Relaxed point defects in Al3In2Cu5O10 (C2/m)

Each is one defect in a periodic cell, named by the atoms that it adds and removes. Nearby atoms may have rearranged, and its site needn't be the most stable one. Unless it was free, the lattice is the bulk crystal's, which may come from another functional.

O in place of one Al atom (Al11Cu20In8O41, charge -2, atomic moments summing to 1 μB), loosely relaxed in r2SCAN:
80
Lattice="-4.3988 -7.5484 5.6953 4.3988 -7.5484 -5.6953 10.5447 0 -0.012" pbc="T T T"
O 11.236 -7.565 -4.717
O 6.306 -7.565 -4.543
O 3.573 -7.998 -4.224
Cu 6.164 -10.768 -2.875
Cu 11.466 -10.679 -2.888
Cu 8.762 -9.023 -2.897
Cu 11.387 -7.544 -2.898
Cu 8.787 -6.062 -2.889
Cu 11.476 -4.436 -2.907
Cu 6.148 -4.328 -2.861
Cu 3.413 -9.397 -2.754
Cu 6.37 -7.554 -2.785
Cu 3.513 -5.843 -2.827
O 11.321 -13.281 -1.109
O 1.081 -7.542 -1.062
O 11.304 -1.783 -1.094
O 6.021 -13.584 -1.015
O 3.62 -11.9 -1.008
O 8.886 -11.819 -1.039
O 6.246 -10.736 -1.026
O 1.017 -10.634 -1.022
O 3.375 -9.071 -0.96
O 8.618 -9.014 -1.044
O 6.319 -7.546 -0.969
O 8.629 -6.059 -1.031
O 3.376 -6.044 -0.998
O 1.011 -4.472 -1.038
O 6.25 -4.343 -1.014
O 8.898 -3.269 -1.034
O 3.608 -3.205 -1.015
O 5.959 -1.518 -1.036
In 10.552 -9.074 -0.061
Al 10.601 -3.106 -0.121
In 7.939 -1.54 -0.109
In 2.52 -13.556 -0.009
In 8.057 -13.579 0.014
Al 5.291 -12.133 -0.03
Al 10.559 -12.023 -0.041
Al 2.65 -10.552 0.015
Al 7.924 -10.55 -0.034
In 5.297 -9.131 0.02
Al 2.654 -7.544 -0.018
Al 7.914 -7.546 -0.01
In 5.288 -5.967 -0.006
In 10.557 -6.022 -0.032
Al 2.656 -4.556 -0.016
Al 7.917 -4.547 -0.03
Al 5.26 -2.973 -0.026
In 2.545 -1.538 -0.038
O 6.949 -11.904 0.945
O 4.55 -13.577 0.957
O 1.681 -11.808 0.997
O 4.318 -10.758 0.983
O 9.569 -10.606 0.954
O 7.21 -9.06 0.977
O 1.923 -9.014 0.989
O 4.242 -7.545 0.962
O 9.503 -7.541 0.99
O 1.934 -6.067 0.988
O 7.211 -6.024 0.974
O 9.582 -4.428 0.962
O 4.311 -4.346 0.979
O 1.666 -3.284 0.977
O 6.951 -3.181 0.953
O 4.547 -1.521 0.955
O -0.766 -13.188 1.106
O -0.846 -1.963 1.134
Cu 4.417 -10.781 2.821
Cu -0.895 -10.679 2.823
Cu 7.058 -9.2 2.814
Cu 1.73 -9.029 2.824
Cu 4.254 -7.551 2.775
Cu -0.859 -7.543 2.826
Cu 1.786 -6.062 2.841
Cu 7.065 -5.877 2.811
Cu -0.896 -4.431 2.841
Cu 4.396 -4.33 2.825
O 4.359 -7.564 4.535
O -0.72 -7.532 4.637
Al 0.859 -7.536 5.666

O in place of one In atom (Al12Cu20In7O41, charge -1), loosely relaxed in r2SCAN:
80
Lattice="-4.3988 -7.5484 5.6953 4.3988 -7.5484 -5.6953 10.5447 0 -0.012" pbc="T T T"
O 6.006 -7.572 -4.707
O 11.27 -7.546 -4.708
Cu 6.153 -10.724 -2.879
Cu 11.444 -10.739 -2.872
Cu 3.537 -9.078 -2.88
Cu 8.791 -9.057 -2.872
Cu 6.154 -7.586 -2.874
Cu 11.457 -7.604 -2.877
Cu 3.506 -6.035 -2.871
Cu 8.753 -6.049 -2.893
Cu 6.182 -4.403 -2.871
Cu 11.405 -4.367 -2.882
O 8.885 -11.904 -1.07
O 1.037 -10.836 -1.067
O 8.522 -9.041 -1.076
O 1.124 -7.536 -1.094
O 8.586 -6.036 -1.059
O 6.007 -13.601 -1.036
O 11.255 -13.613 -1.036
O 3.632 -11.916 -1.043
O 6.244 -10.766 -1.037
O 3.381 -9.067 -1.048
O 6.281 -7.548 -1.046
O 3.365 -6.022 -1.031
O 0.96 -4.38 -1.024
O 6.25 -4.328 -1.034
O 3.589 -3.25 -1.04
O 8.88 -3.209 -1.034
O 6.027 -1.511 -1.03
O 11.256 -1.529 -1.044
Al 10.548 -11.959 -0.067
Al 2.525 -10.49 -0.052
Al 8.003 -10.475 -0.064
Al 7.939 -7.609 -0.069
In 10.542 -6.156 -0.093
In 2.647 -1.575 -0.057
In 2.613 -13.489 0
In 7.931 -13.49 0.004
Al 5.272 -12.091 -0.04
In 5.261 -9.142 -0.014
Al 2.585 -7.608 -0.023
In 5.264 -5.981 -0.045
Al 2.612 -4.579 -0.023
Al 7.917 -4.572 -0.021
Al 10.546 -3.056 -0.037
Al 5.28 -3.005 -0.034
In 7.923 -1.568 -0.011
O 9.586 -4.392 0.947
O 4.563 -1.508 0.95
O -0.705 -13.636 0.988
O 4.557 -13.604 0.964
O 1.641 -11.889 0.997
O 6.893 -11.905 0.974
O 9.454 -10.927 0.99
O 4.289 -10.789 0.969
O 2.097 -9.06 1.017
O 7.167 -9.065 0.981
O 4.248 -7.529 0.99
O 9.359 -7.391 1.038
O 1.924 -6.043 0.981
O 7.133 -6.002 0.969
O 4.29 -4.328 0.96
O 1.663 -3.205 0.962
O 6.938 -3.196 0.972
O -0.701 -1.537 0.969
O -0.113 -9.14 2.707
Cu -0.921 -10.798 2.783
Cu 4.374 -10.758 2.81
Cu 1.745 -9.091 2.783
Cu 6.967 -9.073 2.807
Cu -0.963 -7.499 2.806
Cu 4.396 -7.539 2.815
Cu 1.784 -5.996 2.819
Cu 7.017 -6.016 2.815
Cu -0.869 -4.424 2.81
Cu 4.403 -4.351 2.796
O 4.542 -7.551 4.645
O -0.748 -7.499 4.654
Al 0.88 -7.538 5.66
Al 6.151 -7.549 5.657

O in place of one In atom (Al12Cu20In7O41, charge -3), loosely relaxed in r2SCAN:
80
Lattice="-4.3988 -7.5484 5.6953 4.3988 -7.5484 -5.6953 10.5447 0 -0.012" pbc="T T T"
O 11.279 -7.571 -4.709
O 5.995 -7.504 -4.706
Cu 11.529 -10.677 -2.925
Cu 3.519 -9.031 -2.877
Cu 8.851 -8.954 -2.896
Cu 11.471 -7.597 -2.871
Cu 6.146 -7.457 -2.872
Cu 8.738 -6.037 -2.894
Cu 6.199 -4.388 -2.898
Cu 6.223 -10.762 -2.771
Cu 3.582 -6.012 -2.847
Cu 11.238 -4.506 -2.728
O 11.26 -13.596 -1.067
O 1.181 -10.853 -1.135
O 8.555 -8.877 -1.13
O 1.153 -7.496 -1.083
O 5.983 -1.502 -1.054
O 6.018 -13.611 -0.995
O 3.723 -11.905 -1.048
O 8.935 -11.84 -1.001
O 3.439 -9.037 -1.037
O 6.287 -7.508 -1.048
O 3.378 -5.986 -0.994
O 8.618 -5.976 -1.048
O 6.244 -4.309 -1.045
O 8.901 -3.169 -1.029
O 11.275 -1.507 -1.005
O 6.38 -10.787 -0.911
O 0.972 -4.363 -0.9
O 3.596 -3.181 -0.893
Al 8.133 -10.294 -0.163
In 2.641 -13.505 -0.141
Al 0.127 -11.958 -0.135
In 7.918 -1.518 -0.091
Al 10.545 -15.054 -0.027
Al 5.259 -12.129 0.024
Al 2.584 -10.462 -0.021
In 5.311 -9.131 0.005
Al 2.604 -7.606 -0.004
Al 7.955 -7.509 -0.046
In 0.016 -6.159 -0.007
In 5.273 -5.963 -0.036
Al 7.932 -4.527 -0.036
Al 0.002 -3.025 0.022
Al 5.291 -2.986 -0.02
In 7.93 -13.405 0.128
Al 2.63 -4.565 0.067
In 2.635 -1.545 0.078
O -0.544 -10.456 0.724
O 7.165 -5.97 0.944
O 6.957 -3.157 0.929
O 4.456 -13.678 0.951
O -0.65 -13.554 0.989
O 1.728 -11.919 0.952
O 4.285 -10.755 0.964
O 2.06 -9.043 1.003
O 7.2 -8.975 0.962
O 4.275 -7.526 1.002
O 9.404 -7.459 1.041
O 1.956 -6.044 1.028
O 9.576 -4.356 0.958
O 4.331 -4.338 1.021
O -0.713 -1.491 0.969
O 4.601 -1.505 0.967
O 1.666 -3.185 1.069
O 6.623 -12.183 1.185
O 8.769 -11.096 1.36
Cu 4.388 -10.724 2.811
Cu 1.804 -9.042 2.791
Cu 7.083 -9.031 2.826
Cu -0.929 -7.576 2.819
Cu 4.394 -7.472 2.835
Cu 7.012 -6.018 2.783
Cu -0.825 -4.375 2.811
Cu 1.789 -6.061 2.864
Cu 4.45 -4.359 2.855
Cu -1.319 -10.786 3.072
O -0.722 -7.595 4.642
O 4.544 -7.458 4.675
Al 0.884 -7.546 5.662

O in place of one In atom (Al12Cu20In7O41, charge -5), loosely relaxed in r2SCAN:
80
Lattice="-4.3988 -7.5484 5.6953 4.3988 -7.5484 -5.6953 10.5447 0 -0.012" pbc="T T T"
Al 9.667 -7.513 -5.665
O 11.266 -7.577 -4.639
O 6.036 -7.484 -4.65
O 3.66 -6.329 -4.594
Cu 11.626 -11.015 -2.942
Cu 8.766 -6.065 -2.88
Cu 6.024 -4.177 -2.871
Cu 6.18 -10.721 -2.809
Cu 3.47 -9.095 -2.846
Cu 8.718 -9.043 -2.797
Cu 6.141 -7.539 -2.832
Cu 11.481 -7.508 -2.828
Cu 3.558 -6.088 -2.794
Cu 11.389 -4.41 -2.812
O 1.497 -11.587 -1.27
O 4.002 -12.2 -1.186
O 1.269 -7.236 -1.086
O 8.917 -11.821 -1.005
O 6.256 -10.763 -0.964
O 3.269 -8.997 -1.01
O 8.331 -9.034 -1.028
O 6.198 -7.55 -1.004
O 8.589 -6.051 -1.045
O 3.422 -5.903 -0.954
O 6.238 -4.287 -1.037
O 8.864 -3.206 -1.03
O 11.257 -1.645 -0.957
O 5.97 -1.497 -0.956
O 6.171 -13.671 -0.931
O 0.971 -4.384 -0.949
O 3.6 -3.134 -0.944
O 10.911 -9.644 -0.613
In 2.48 -13.243 -0.192
Al 10.456 -11.241 -0.138
Al 1.999 -10.064 -0.124
Al 7.925 -4.559 -0.065
Al 5.306 -12.15 0.015
Al 7.853 -10.443 0.036
In 5.144 -9.18 0.024
Al 7.886 -7.609 -0.014
In 5.296 -5.92 -0.018
Al 2.617 -4.494 0.031
Al 0.012 -3.086 0.003
Al 5.263 -2.964 0.024
In 7.91 -1.561 0.006
In 2.64 -1.476 0.034
Al 0.019 -0.073 0.026
In 8.042 -13.469 0.111
Al 2.634 -7.418 0.065
In -0.03 -6.195 0.05
O 7.168 -5.993 0.93
O 9.575 -4.41 0.918
O 4.496 -13.618 0.983
O 6.876 -11.953 1.033
O 1.453 -11.607 1.019
O 4.339 -10.847 0.987
O 7.044 -9.026 1.047
O 4.293 -7.457 1.013
O 4.318 -4.293 1.019
O 1.682 -3.167 1.034
O 6.942 -3.197 0.954
O -0.71 -1.615 1.012
O 4.573 -1.5 1.048
O 9.248 -10.832 1.141
O 2.124 -8.788 1.15
O 9.335 -7.508 1.079
O 1.952 -5.934 1.068
Cu 4.391 -10.778 2.81
Cu 6.999 -6.234 2.756
Cu -0.7 -4.496 2.753
Cu -1.016 -10.668 2.916
Cu 6.97 -9.089 2.888
Cu 1.782 -8.921 2.904
Cu -0.918 -7.596 2.867
Cu 4.413 -7.511 2.851
Cu 1.848 -6.011 2.916
Cu 4.421 -4.316 2.858
O 6.969 -6.556 4.529
O 4.535 -7.587 4.683
O -0.692 -7.533 4.692

O in place of one In atom (Al12Cu20In7O41, charge -2, atomic moments summing to 1 μB), loosely relaxed in r2SCAN:
80
Lattice="-4.3988 -7.5484 5.6953 4.3988 -7.5484 -5.6953 10.5447 0 -0.012" pbc="T T T"
O 6.017 -7.593 -4.721
O 11.272 -7.554 -4.713
Cu 6.176 -10.706 -2.886
Cu 11.44 -10.708 -2.874
Cu 3.529 -9.083 -2.887
Cu 8.777 -9.06 -2.875
Cu 6.179 -7.615 -2.888
Cu 11.46 -7.598 -2.881
Cu 3.508 -6.059 -2.865
Cu 8.769 -6.036 -2.889
Cu 6.178 -4.386 -2.866
Cu 11.398 -4.382 -2.88
O 8.888 -11.914 -1.07
O 1.038 -10.828 -1.065
O 3.389 -9.066 -1.05
O 8.539 -9.041 -1.071
O 1.13 -7.533 -1.095
O 6.294 -7.548 -1.057
O 8.582 -6.025 -1.062
O 11.253 -1.53 -1.051
O 6.018 -13.599 -1.029
O 11.263 -13.611 -1.026
O 3.635 -11.915 -1.037
O 6.257 -10.766 -1.039
O 3.368 -6.034 -1.023
O 0.964 -4.381 -1.019
O 6.255 -4.324 -1.03
O 3.599 -3.293 -1.026
O 8.886 -3.207 -1.037
O 6.002 -1.504 -1.03
Al 10.554 -11.959 -0.078
Al 2.523 -10.478 -0.051
Al 8.018 -10.478 -0.061
Al 7.952 -7.606 -0.066
In 10.546 -6.15 -0.103
In 5.272 -5.99 -0.051
In 2.665 -1.575 -0.132
In 2.616 -13.481 0.025
In 7.938 -13.492 0.018
Al 5.276 -12.088 -0.043
In 5.274 -9.139 -0.027
Al 2.587 -7.613 -0.022
Al 2.618 -4.583 -0.008
Al 7.921 -4.57 -0.016
Al 10.55 -3.054 -0.03
Al 5.281 -3.007 -0.021
In 7.918 -1.566 -0.043
O 9.59 -4.385 0.946
O 4.547 -1.511 0.947
O -0.699 -13.659 0.995
O 4.571 -13.591 0.974
O 1.64 -11.88 1.003
O 6.891 -11.904 0.973
O 9.458 -10.958 0.99
O 4.293 -10.777 0.962
O 2.077 -9.053 1.014
O 7.177 -9.063 0.974
O 4.253 -7.539 0.984
O 9.369 -7.37 1.029
O 1.927 -6.043 0.985
O 7.134 -5.999 0.966
O 4.303 -4.347 0.969
O 1.676 -3.191 0.953
O 6.941 -3.187 0.965
O -0.706 -1.539 0.962
Cu -0.92 -10.886 2.795
Cu 4.405 -10.755 2.805
O -0.304 -9.155 2.782
Cu 1.583 -9.073 2.759
Cu 6.957 -9.074 2.798
Cu 4.415 -7.526 2.808
Cu -0.947 -7.417 2.813
Cu 1.786 -6.003 2.824
Cu 7.025 -6.012 2.819
Cu -0.873 -4.437 2.813
Cu 4.408 -4.372 2.8
O 4.548 -7.545 4.64
O -0.735 -7.452 4.673
Al 6.155 -7.555 5.659
Al 0.88 -7.534 5.668

O in place of one In atom (Al12Cu20In7O41, charge -4, atomic moments summing to 0.9 μB), loosely relaxed in r2SCAN:
80
Lattice="-4.3988 -7.5484 5.6953 4.3988 -7.5484 -5.6953 10.5447 0 -0.012" pbc="T T T"
Al 9.663 -7.51 -5.665
O 6.023 -7.496 -4.659
O 11.268 -7.543 -4.644
Cu 11.587 -10.992 -2.948
Cu 8.759 -6.039 -2.883
Cu 6.172 -10.717 -2.818
Cu 3.46 -9.069 -2.841
Cu 8.717 -9.033 -2.803
Cu 6.153 -7.53 -2.842
Cu 11.485 -7.484 -2.829
Cu 3.555 -6.034 -2.836
Cu 11.37 -4.396 -2.819
Cu 6.063 -4.261 -2.842
O 1.421 -11.558 -1.28
O 3.911 -12.116 -1.163
O 1.186 -7.35 -1.056
O 8.923 -11.809 -0.979
O 6.261 -10.742 -0.969
O 3.286 -9.02 -0.999
O 8.429 -9.022 -1.018
O 6.237 -7.539 -1.018
O 8.596 -6.031 -1.049
O 3.393 -5.941 -0.979
O 0.961 -4.381 -0.956
O 6.223 -4.297 -1.012
O 8.856 -3.188 -1.046
O 11.247 -1.619 -0.968
O 6.12 -13.636 -0.944
O 3.596 -3.149 -0.933
O 5.96 -1.489 -0.946
O 0.543 -9.846 -0.553
In 2.523 -13.347 -0.179
Al 7.916 -4.55 -0.065
Al 5.278 -12.12 -0.008
Al 10.496 -11.462 -0.005
Al 7.901 -10.426 0.027
Al 2.259 -10.245 0.032
In 5.185 -9.14 -0.002
Al 7.912 -7.591 -0.018
In -0.026 -6.157 0.042
In 5.274 -5.946 -0.017
Al 2.613 -4.517 0.028
Al 10.543 -3.062 -0.017
Al 5.257 -2.965 0.034
In 2.628 -1.496 0.034
In 7.9 -1.548 -0.006
Al 0.011 -0.031 0.012
In 8.001 -13.456 0.096
Al 2.602 -7.478 0.05
O 4.194 -10.785 0.928
O 7.167 -5.996 0.92
O 9.563 -4.377 0.918
O -0.685 -13.688 1.022
O 4.492 -13.594 0.976
O 6.843 -11.909 1.029
O 1.541 -11.74 1.036
O 7.066 -9.02 1.032
O 4.271 -7.477 1.012
O 4.31 -4.309 1.028
O 1.664 -3.175 1.025
O 6.937 -3.181 0.953
O -0.723 -1.553 1.01
O 4.558 -1.488 1.047
O 9.377 -7.515 1.061
O 1.944 -5.96 1.054
O 9.296 -10.797 1.152
O 2.095 -8.841 1.165
Cu 7.011 -6.237 2.742
Cu 4.322 -10.733 2.783
Cu -0.723 -4.476 2.753
Cu -1.011 -10.661 2.933
Cu 6.973 -9.071 2.876
Cu 1.774 -8.932 2.921
Cu -0.908 -7.585 2.854
Cu 4.403 -7.509 2.852
Cu 1.818 -6.013 2.902
Cu 4.418 -4.316 2.875
O 6.967 -6.504 4.521
O 4.521 -7.555 4.692
O -0.7 -7.54 4.689

Cu in place of one O atom (Al12Cu21In8O39, charge +1), loosely relaxed in r2SCAN:
80
Lattice="-4.3988 -7.5484 5.6953 4.3988 -7.5484 -5.6953 10.5447 0 -0.012" pbc="T T T"
O 11.308 -7.566 -4.71
Cu 5.268 -8.118 -3.782
Cu 6.127 -10.749 -2.888
Cu 11.435 -10.72 -2.87
Cu 3.298 -9.185 -2.885
Cu 11.43 -7.569 -2.872
Cu 3.572 -6.097 -2.912
Cu 11.407 -4.367 -2.885
Cu 8.851 -9.043 -2.841
Cu 6.891 -6.971 -2.808
Cu 9.043 -5.94 -2.83
Cu 6.13 -4.355 -2.844
O 6.25 -10.768 -1.053
O 3.374 -6.039 -1.067
O 0.792 -13.622 -0.989
O 5.987 -13.6 -1.043
O 8.902 -11.91 -1.031
O 0.966 -10.758 -1.012
O 3.318 -9.102 -1.045
O 8.648 -9.052 -1.001
O 1.027 -7.546 -1.029
O 6.367 -7.517 -1.034
O 8.672 -6.025 -1.009
O 0.969 -4.359 -1.027
O 6.261 -4.339 -1.009
O 8.905 -3.186 -1.027
O 3.583 -3.148 -0.993
O 5.962 -1.504 -1.034
O 11.272 -1.466 -1.023
O 3.551 -12 -0.947
In 5.285 -9.116 -0.114
Al 2.636 -7.56 -0.055
Al 2.649 -4.542 -0.058
Al 10.553 -3.029 -0.056
In 7.872 -1.588 -0.063
In 7.878 -13.504 -0.019
Al 5.246 -12.101 -0.045
Al 10.553 -12.089 -0.041
Al 2.635 -10.593 -0.019
Al 7.915 -10.55 -0.022
In 0.01 -9.125 0.03
Al 7.924 -7.556 0.024
In 5.289 -5.984 -0.008
Al 7.923 -4.544 -0.003
Al 5.258 -2.996 -0.021
In 0.022 -5.985 0.063
In 2.643 -1.522 0.122
In 2.604 -13.633 0.349
O -0.696 -13.658 0.921
O 4.236 -7.576 0.918
O 4.692 -13.569 1.019
O 1.609 -11.858 1.014
O 6.935 -11.875 0.962
O 9.556 -10.772 0.988
O 4.306 -10.734 0.955
O 1.933 -9.059 0.977
O 7.184 -9.066 0.969
O 9.511 -7.554 1.049
O 1.963 -6.041 0.963
O 7.223 -6.028 0.99
O 4.295 -4.349 0.965
O 9.569 -4.331 1.002
O 1.633 -3.221 0.965
O 6.941 -3.199 0.978
O -0.69 -1.486 0.963
O 4.61 -1.509 1.008
Cu 4.294 -7.599 2.737
Cu 4.424 -10.687 2.805
Cu 7.068 -9.058 2.816
Cu 1.754 -9.048 2.817
Cu 1.784 -6.054 2.811
Cu 7.169 -6.019 2.845
Cu 4.395 -4.379 2.816
Cu -0.915 -10.684 2.851
Cu -0.927 -7.501 2.911
Cu -0.944 -4.455 2.887
O 4.441 -7.549 4.556
O -0.76 -7.515 4.749
Al 6.023 -7.51 5.38
Al 0.885 -7.541 5.67

Cu in place of one O atom (Al12Cu21In8O39, charge -1), loosely relaxed in r2SCAN:
80
Lattice="-4.3988 -7.5484 5.6953 4.3988 -7.5484 -5.6953 10.5447 0 -0.012" pbc="T T T"
O 11.305 -7.588 -4.71
Cu 5.507 -8.099 -3.745
Cu 6.091 -10.747 -2.918
Cu 11.401 -10.703 -2.892
Cu 3.417 -9.126 -2.908
Cu 8.84 -9.048 -2.861
Cu 11.379 -7.58 -2.869
Cu 3.735 -6.152 -2.892
Cu 11.355 -4.403 -2.909
Cu 9.057 -6.01 -2.816
Cu 6.036 -4.239 -2.842
Cu 6.688 -6.59 -2.585
O 6.024 -13.612 -1.058
O 0.944 -10.752 -1.053
O 6.243 -10.772 -1.079
O 3.318 -9.1 -1.066
O 0.928 -4.422 -1.056
O 11.152 -1.584 -1.115
O 5.959 -1.506 -1.05
O 0.813 -13.652 -0.954
O 8.898 -11.93 -1.034
O 8.645 -9.066 -1.012
O 1.005 -7.562 -1.026
O 3.367 -6.057 -1.048
O 8.654 -6.062 -0.97
O 6.209 -4.336 -0.979
O 3.545 -3.151 -0.992
O 8.852 -3.245 -1.035
O 3.555 -12.002 -0.95
O 6.34 -7.529 -0.939
Al 5.236 -12.132 -0.069
Al 10.567 -12.12 -0.055
Al 2.625 -10.615 -0.053
In 5.27 -9.136 -0.107
Al 2.625 -7.576 -0.066
Al 2.614 -4.562 -0.07
Al 10.521 -3.065 -0.071
In 7.872 -1.604 -0.069
In 7.9 -13.534 0.017
Al 7.91 -10.57 -0.047
In 0.001 -9.15 0.029
Al 7.915 -7.576 0.041
Al 7.891 -4.562 0.004
Al 5.223 -2.988 -0.016
In 0 -6.007 0.091
In 5.26 -5.986 0.056
In 2.563 -1.508 0.104
In 2.581 -13.675 0.605
O -0.693 -13.664 0.922
O 6.927 -11.885 0.934
O 4.298 -10.747 0.942
O 7.185 -9.105 0.947
O 4.211 -7.603 0.947
O 1.566 -3.362 0.948
O 9.811 -1.528 0.931
O 4.752 -13.581 1.009
O 1.565 -11.769 0.978
O 9.535 -10.787 0.974
O 1.929 -9.062 0.955
O 1.949 -6.09 0.957
O 7.209 -6.034 1.03
O 9.528 -4.357 1.008
O 4.254 -4.347 0.974
O 6.912 -3.207 0.971
O 4.621 -1.516 0.993
O 9.497 -7.591 1.074
Cu -0.932 -10.706 2.844
Cu 4.385 -10.74 2.796
Cu 6.974 -9.175 2.768
Cu 1.757 -9.066 2.801
Cu 4.281 -7.605 2.769
Cu 1.816 -6.09 2.805
Cu 4.362 -4.384 2.819
Cu -0.936 -7.475 2.94
Cu 7.201 -6.025 2.891
Cu -0.973 -4.473 2.895
O 4.475 -7.555 4.584
O -0.752 -7.462 4.766
Al 6.085 -7.589 5.444
Al 0.872 -7.544 5.663

Cu in place of one O atom (Al12Cu21In8O39, charge -3), loosely relaxed in r2SCAN:
80
Lattice="-4.3988 -7.5484 5.6953 4.3988 -7.5484 -5.6953 10.5447 0 -0.012" pbc="T T T"
O 11.331 -7.594 -4.724
Cu 5.466 -8.41 -3.45
Cu 3.181 -9.119 -2.972
Cu 6.133 -10.849 -2.915
Cu 11.415 -10.685 -2.892
Cu 11.405 -7.566 -2.868
Cu 3.743 -6.212 -2.882
Cu 11.379 -4.453 -2.882
Cu 8.829 -9.038 -2.835
Cu 9.068 -6 -2.786
Cu 6.034 -4.249 -2.82
Cu 6.697 -6.608 -2.721
O 6.015 -13.643 -1.052
O 3.037 -9.131 -1.085
O 0.931 -4.433 -1.053
O 8.863 -3.248 -1.084
O 11.189 -1.575 -1.127
O 8.918 -11.928 -1.004
O 6.338 -10.928 -1.038
O 0.898 -10.787 -1.05
O 8.637 -9.055 -0.994
O 0.963 -7.517 -1.007
O 3.371 -6.042 -1.038
O 6.201 -4.334 -0.955
O 3.546 -3.122 -0.955
O 5.935 -1.507 -1.031
O 0.818 -13.662 -0.918
O 3.537 -12.024 -0.933
In 5.245 -9.047 -0.918
O 6.486 -7.3 -0.941
O 8.724 -6.025 -0.921
Al 2.618 -7.6 -0.059
Al 2.628 -4.559 -0.087
Al 10.534 -3.052 -0.095
In 7.87 -1.601 -0.147
Al 5.273 -15.082 -0.006
In 7.9 -13.536 -0.036
Al 5.25 -12.077 -0.012
Al 10.553 -12.119 -0.025
Al 2.634 -10.59 -0.012
Al 7.869 -10.549 0.023
In 10.537 -9.156 -0.01
Al 7.902 -4.552 -0.004
Al 5.223 -2.991 -0.002
Al 7.925 -7.559 0.1
In 5.268 -6.005 0.139
In 0.017 -5.983 0.166
In 2.529 -1.467 0.27
In 2.603 -13.63 0.583
O 4.261 -7.724 0.812
O 9.762 -1.518 0.842
O -0.704 -13.689 0.929
O 4.316 -10.686 0.881
O 7.134 -9.072 0.906
O 1.576 -3.414 0.926
O 4.802 -13.564 1.029
O 6.966 -11.922 0.993
O 1.538 -11.719 1.002
O 9.519 -10.768 1.008
O 1.872 -9.032 1.008
O 1.987 -6.105 0.974
O 4.266 -4.344 1.001
O 9.532 -4.306 1.014
O 6.929 -3.181 0.962
O 4.642 -1.513 1.024
O 9.511 -7.597 1.114
O 7.255 -5.981 1.095
Cu 4.435 -10.659 2.729
Cu 6.897 -9.147 2.724
Cu 4.384 -7.767 2.654
Cu 1.689 -9.05 2.829
Cu 1.824 -6.084 2.817
Cu 4.358 -4.349 2.85
Cu -0.925 -10.661 2.878
Cu 7.231 -6 2.939
Cu -0.972 -4.422 2.907
Cu -0.927 -7.537 2.978
O 4.5 -7.548 4.5
O -0.752 -7.497 4.803
Al 6.08 -7.609 5.466

Cu in place of one O atom (Al12Cu21In8O39, charge -2, atomic moments summing to 0.8 μB), loosely relaxed in r2SCAN:
80
Lattice="-4.3988 -7.5484 5.6953 4.3988 -7.5484 -5.6953 10.5447 0 -0.012" pbc="T T T"
O 11.324 -7.586 -4.712
Cu 5.451 -8.427 -3.461
Cu 3.198 -9.129 -2.961
Cu 6.139 -10.824 -2.918
Cu 11.417 -10.705 -2.879
Cu 11.409 -7.559 -2.862
Cu 3.727 -6.207 -2.876
Cu 11.379 -4.435 -2.877
Cu 8.816 -9.038 -2.839
Cu 9.036 -5.985 -2.791
Cu 6.05 -4.283 -2.818
Cu 6.681 -6.659 -2.734
O 6.324 -10.916 -1.058
O 3.07 -9.13 -1.087
O 8.864 -3.23 -1.079
O 11.194 -1.563 -1.121
O 6.009 -13.638 -1.038
O 8.915 -11.929 -1.006
O 0.913 -10.793 -1.029
O 8.637 -9.06 -0.994
O 0.971 -7.516 -1.006
O 3.376 -6.043 -1.029
O 0.939 -4.423 -1.038
O 6.207 -4.337 -0.962
O 3.552 -3.128 -0.964
O 5.947 -1.507 -1.028
O 0.807 -13.658 -0.932
O 3.536 -12.025 -0.93
O 6.46 -7.316 -0.947
O 8.719 -6.018 -0.938
In 5.251 -9.05 -0.791
Al 2.615 -7.594 -0.053
Al 2.631 -4.554 -0.076
Al 10.531 -3.048 -0.097
In 7.874 -1.595 -0.112
Al 5.277 -15.086 -0.004
In 7.898 -13.533 -0.026
Al 0.005 -12.119 -0.007
Al 5.248 -12.086 -0.015
Al 2.632 -10.594 -0.009
Al 7.873 -10.553 0.014
In 10.54 -9.15 -0.018
Al 7.903 -4.551 -0.006
Al 5.228 -2.987 -0.001
Al 7.92 -7.56 0.083
In 5.271 -6.006 0.144
In 0.012 -5.989 0.159
In 2.554 -1.469 0.198
In 2.595 -13.653 0.496
O 4.256 -7.718 0.831
O -0.7 -13.688 0.933
O 4.326 -10.678 0.871
O 7.115 -9.076 0.896
O 1.583 -3.357 0.935
O 9.797 -1.513 0.872
O 4.753 -13.567 1.037
O 6.953 -11.915 0.989
O 1.564 -11.772 1.015
O 9.528 -10.77 1.006
O 1.877 -9.047 1.004
O 1.982 -6.09 0.982
O 4.267 -4.338 0.999
O 9.538 -4.305 1.013
O 6.929 -3.186 0.97
O 4.628 -1.508 1.019
O 9.505 -7.602 1.093
O 7.258 -5.99 1.081
Cu 4.443 -10.644 2.728
Cu 6.893 -9.134 2.723
Cu 4.373 -7.766 2.672
Cu 1.703 -9.049 2.829
Cu 1.81 -6.09 2.827
Cu 4.373 -4.349 2.847
Cu -0.928 -10.666 2.873
Cu 7.222 -6.002 2.924
Cu -0.977 -4.432 2.907
Cu -0.916 -7.525 2.95
O 4.489 -7.553 4.518
O -0.736 -7.493 4.771
Al 6.071 -7.598 5.464
